Relaxed structures: In0.6875Ga0.3125As0.875Sb0.125/In0.6875Al0.3125As0.875Sb0.125 on In0.9375Al0.0625As(001)

Each layer is strained to the substrate's lattice, and an alloy is one quasirandom cell.

Bulk In0.6875Ga0.3125As0.875Sb0.125, strained in its (001) plane (14 As, 5 Ga, 11 In and 2 Sb atoms), relaxed in r2SCAN+rVV10:
32
Lattice="8.5701 0 0 0 8.5701 0 0 0 11.9085" pbc="T T T"
Ga 4.178 4.279 0.566
In 4.26 0.013 0.664
In 0.117 4.366 0.671
In 0.016 8.497 0.761
As 2.269 4.288 2.144
Sb 6.318 4.303 2.105
As 6.415 8.547 2.237
As 2.152 8.558 2.265
In 2.141 2.176 3.719
In 6.444 2.099 3.792
In 2.157 6.386 3.756
In 6.427 6.465 3.832
As 4.264 2.129 5.25
As 0.035 2.239 5.323
As 4.271 6.437 5.295
As 0.022 6.33 5.36
In 0.033 0.02 6.804
In 4.252 0.007 6.776
Ga 0.018 4.264 6.781
In 4.266 4.274 6.756
As 6.504 4.203 8.163
As 2.065 4.295 8.243
As 6.398 0.088 8.272
As 2.172 8.558 8.351
Ga 2.216 2.162 9.588
Ga 6.335 2.181 9.596
Ga 2.144 6.41 9.651
In 6.418 6.394 9.664
Sb 0 2.125 10.993
As 4.259 2.234 11.021
As 0.108 6.454 11.038
As 4.168 6.342 11.096

A superlattice of the two layers (6 Al, 42 As, 6 Ga, 36 In and 6 Sb atoms), relaxed in r2SCAN:
96
Lattice="8.5701 0 0 0 8.5701 0 0 0 35.7191" pbc="T T T"
In 0.094 4.287 0.63
Ga 4.202 4.279 0.71
In 0.025 8.558 0.73
In 4.265 0.011 0.88
As 2.219 4.291 2.169
Sb 6.367 4.282 2.178
As 6.485 0.001 2.31
As 2.089 8.563 2.338
In 2.127 2.191 3.761
In 2.119 6.377 3.792
In 6.466 2.1 3.874
In 6.474 6.468 3.865
As 4.257 2.133 5.28
As 4.277 6.437 5.278
As 0.049 2.245 5.385
As 0.027 6.328 5.422
In 0.038 0.021 6.837
Ga 0.022 4.266 6.817
In 4.263 4.289 6.764
In 4.247 8.566 6.781
As 6.504 4.209 8.164
As 6.394 0.085 8.277
As 2.065 4.3 8.255
As 2.176 8.553 8.364
Ga 2.21 2.164 9.582
Ga 6.34 2.187 9.579
Ga 2.134 6.408 9.656
In 6.427 6.391 9.661
Sb 8.565 2.125 10.994
As 4.264 2.247 10.975
As 4.171 6.33 11.06
As 0.105 6.454 11.052
Ga 4.177 4.273 12.433
In 4.274 0.02 12.47
In 0.123 4.363 12.587
In 0.001 8.5 12.682
As 2.297 4.279 14.027
Sb 6.298 4.301 13.981
As 6.353 8.547 14.101
As 2.21 8.569 14.082
In 2.207 2.141 15.575
In 2.236 6.422 15.574
In 6.371 2.093 15.653
In 6.338 6.469 15.694
As 0.03 2.115 17.038
As 0.035 6.445 17.021
As 4.254 2.197 17.235
As 4.242 6.373 17.271
In 0.089 4.286 18.504
Al 4.184 4.278 18.568
In 0.02 8.558 18.59
In 4.264 0.01 18.746
As 2.218 4.289 20.038
Sb 6.36 4.281 20.044
As 6.482 0.001 20.175
As 2.085 8.563 20.199
In 2.124 2.186 21.629
In 6.467 2.099 21.74
In 2.114 6.381 21.654
In 6.477 6.467 21.729
As 4.256 2.131 23.146
As 4.274 6.435 23.137
As 0.047 2.246 23.253
As 0.027 6.33 23.289
In 4.259 4.292 24.63
In 4.245 8.559 24.644
In 0.039 0.02 24.701
Al 0.022 4.269 24.675
As 6.507 4.202 26.022
As 6.394 0.08 26.141
As 2.056 4.302 26.122
As 2.176 8.551 26.238
Al 2.223 2.162 27.428
Al 6.322 2.182 27.43
Al 2.138 6.408 27.508
In 6.429 6.385 27.522
Sb 8.563 2.122 28.834
As 4.263 2.25 28.827
As 4.168 6.33 28.914
As 0.113 6.454 28.902
In 4.277 0.02 30.326
Al 4.171 4.274 30.284
In 0.123 4.356 30.439
In 0.001 8.504 30.531
Sb 6.303 4.302 31.836
As 2.3 4.279 31.879
As 2.211 8.569 31.934
As 6.356 8.549 31.955
In 2.209 2.143 33.429
In 2.237 6.421 33.427
In 6.378 2.096 33.508
In 6.344 6.469 33.548
As 0.035 2.111 34.894
As 0.039 6.45 34.875
As 4.258 2.198 35.086
As 4.246 6.374 35.121
